Relaxed point defects in Cu2ZnSnSe2S2 (Fmm2)

Each is one defect in a periodic cell, named by the atoms that it adds and removes. Nearby atoms may have rearranged, and its site needn't be the most stable one. Unless it was free, the lattice is the bulk crystal's, which may come from another functional.

One interstitial O atom (Cu12OS12Se12Sn6Zn6), loosely relaxed in HSE06:
49
Lattice="-3.897 7.8771 5.5755 -3.897 7.8771 -5.5755 -7.7941 -7.8771 0" pbc="T T T"
S -9.768 0.026 -4.397
S -9.53 3.804 -4.338
S -5.765 3.955 -4.319
S -5.701 7.839 -4.296
Sn -11.653 4.18 -3.085
Sn -7.759 0.055 -3.046
Zn -11.586 0.089 -2.896
Zn -7.669 3.926 -2.942
Sn -3.797 3.954 -2.875
Sn -7.674 7.907 -2.886
Se -7.75 -2.025 -1.646
Se -11.665 2.063 -1.511
Se -3.852 1.902 -1.405
Se -7.722 2.001 -1.424
Se -7.682 5.85 -1.416
Se -7.761 9.924 -1.391
Se -11.664 5.973 -1.283
Se -3.661 5.998 -1.317
Cu -9.751 2.004 -0.075
Cu -2.023 -1.965 0.017
Cu -1.893 1.885 0.024
Cu -13.686 5.914 0.039
Cu -9.655 5.921 0.038
Cu -5.715 5.932 0.006
Cu -5.78 9.81 -0.014
Cu -9.762 9.908 0.001
Cu -5.799 2.047 0.054
Cu -9.492 -2.01 0.188
Cu -5.995 -2.027 0.193
O -7.731 -2.06 1.133
S -9.806 0.091 1.197
S -5.682 0.073 1.204
S -2.07 3.806 1.246
S -13.612 3.918 1.174
S -9.692 3.928 1.169
S -9.652 7.916 1.177
S -5.895 7.87 1.245
S -5.855 3.991 1.268
Zn -7.746 -0.33 2.401
Zn -11.65 3.912 2.445
Zn -3.934 3.926 2.625
Zn -7.816 7.873 2.632
Sn -7.818 3.877 2.717
Sn -3.927 7.901 2.671
Se -7.725 1.759 4.045
Se -11.663 2.089 4.117
Se -3.937 5.859 4.155
Se -7.943 5.946 4.25
Cu -9.669 1.949 5.49

One interstitial O atom (Cu12OS12Se12Sn6Zn6, charge -1, atomic moments summing to 0.9 μB), loosely relaxed in HSE06:
49
Lattice="-3.897 7.8771 5.5755 -3.897 7.8771 -5.5755 -7.7941 -7.8771 0" pbc="T T T"
S -9.781 0.02 -4.392
S -9.563 3.781 -4.352
S -5.797 3.941 -4.344
S -5.729 7.826 -4.327
Sn -11.675 4.202 -3.104
Sn -7.772 0.023 -3.034
Zn -7.713 3.904 -2.972
Zn -11.623 0.078 -2.918
Sn -3.838 3.965 -2.893
Sn -7.695 7.9 -2.912
Se -7.762 -2.048 -1.625
Se -11.691 2.068 -1.545
Se -3.874 1.897 -1.433
Se -7.746 1.998 -1.43
Se -7.727 5.834 -1.439
Se -3.72 6 -1.369
Se -7.779 9.923 -1.398
Se -11.678 5.974 -1.255
Cu -9.792 2.022 -0.096
Cu -1.998 -1.981 -0.005
Cu -1.926 1.878 0.013
Cu -5.811 2.058 0.03
Cu -5.758 5.942 -0.023
Cu -5.79 9.823 -0.033
Cu -9.791 9.894 -0.021
Cu -13.695 5.903 0.061
Cu -9.671 5.929 0.053
Cu -9.546 -1.995 0.208
Cu -5.992 -2.015 0.202
O -7.762 -2.022 1.212
S -9.838 0.117 1.186
S -5.694 0.092 1.19
S -2.091 3.795 1.232
S -9.7 3.929 1.168
S -5.854 4 1.242
S -9.671 7.929 1.178
S -5.905 7.881 1.222
S -5.841 11.783 1.18
Zn -7.771 -0.342 2.398
Zn -11.662 3.928 2.45
Zn -3.939 3.918 2.601
Zn -7.816 7.859 2.61
Sn -7.811 3.891 2.693
Sn -3.939 7.916 2.651
Se -7.744 1.748 4.018
Se -11.683 2.096 4.122
Se -3.918 5.852 4.135
Se -7.9 5.957 4.204
Cu -9.673 1.924 5.474

One interstitial O atom (Cu12OS12Se12Sn6Zn6, charge -2), loosely relaxed in HSE06:
49
Lattice="-3.897 7.8771 5.5755 -3.897 7.8771 -5.5755 -7.7941 -7.8771 0" pbc="T T T"
S -9.786 0.017 -4.377
S -9.56 3.779 -4.369
S -5.821 3.931 -4.367
S -5.736 7.809 -4.34
Sn -11.679 4.243 -3.119
Sn -7.78 -0.01 -3.001
Zn -7.74 3.886 -2.982
Zn -11.643 0.076 -2.915
Sn -3.863 3.967 -2.908
Sn -7.708 7.907 -2.923
Se -7.753 -2.039 -1.581
Se -11.692 2.075 -1.559
Se -3.871 1.889 -1.461
Se -7.739 5.839 -1.459
Se -7.74 1.983 -1.427
Se -3.753 5.994 -1.399
Se -7.777 9.914 -1.396
Se -11.665 5.95 -1.191
Cu -9.801 2.03 -0.104
Cu -1.946 1.867 0.02
Cu -5.788 2.051 0.019
Cu -5.772 5.944 -0.044
Cu -5.776 9.832 -0.042
Cu -9.799 9.878 -0.037
Cu -13.698 5.897 0.079
Cu -9.644 5.932 0.08
Cu -9.585 -1.963 0.204
Cu -5.965 -1.984 0.205
S -9.854 0.132 1.178
S -5.687 0.095 1.189
S -2.102 3.783 1.221
S -9.697 3.927 1.18
S -5.828 3.993 1.224
S -9.674 7.937 1.193
S -5.897 7.886 1.204
S -5.835 11.777 1.194
O -7.787 -1.986 1.329
Zn -7.777 -0.35 2.44
Zn -11.658 3.956 2.489
Zn -3.918 3.912 2.597
Zn -7.796 7.833 2.593
Sn -3.934 7.93 2.644
Sn -7.784 3.897 2.678
Se -7.748 1.759 3.998
Se -11.692 2.091 4.135
Se -3.893 5.866 4.116
Se -7.861 5.943 4.161
Cu -9.666 1.914 5.477
Cu -5.876 5.886 5.539
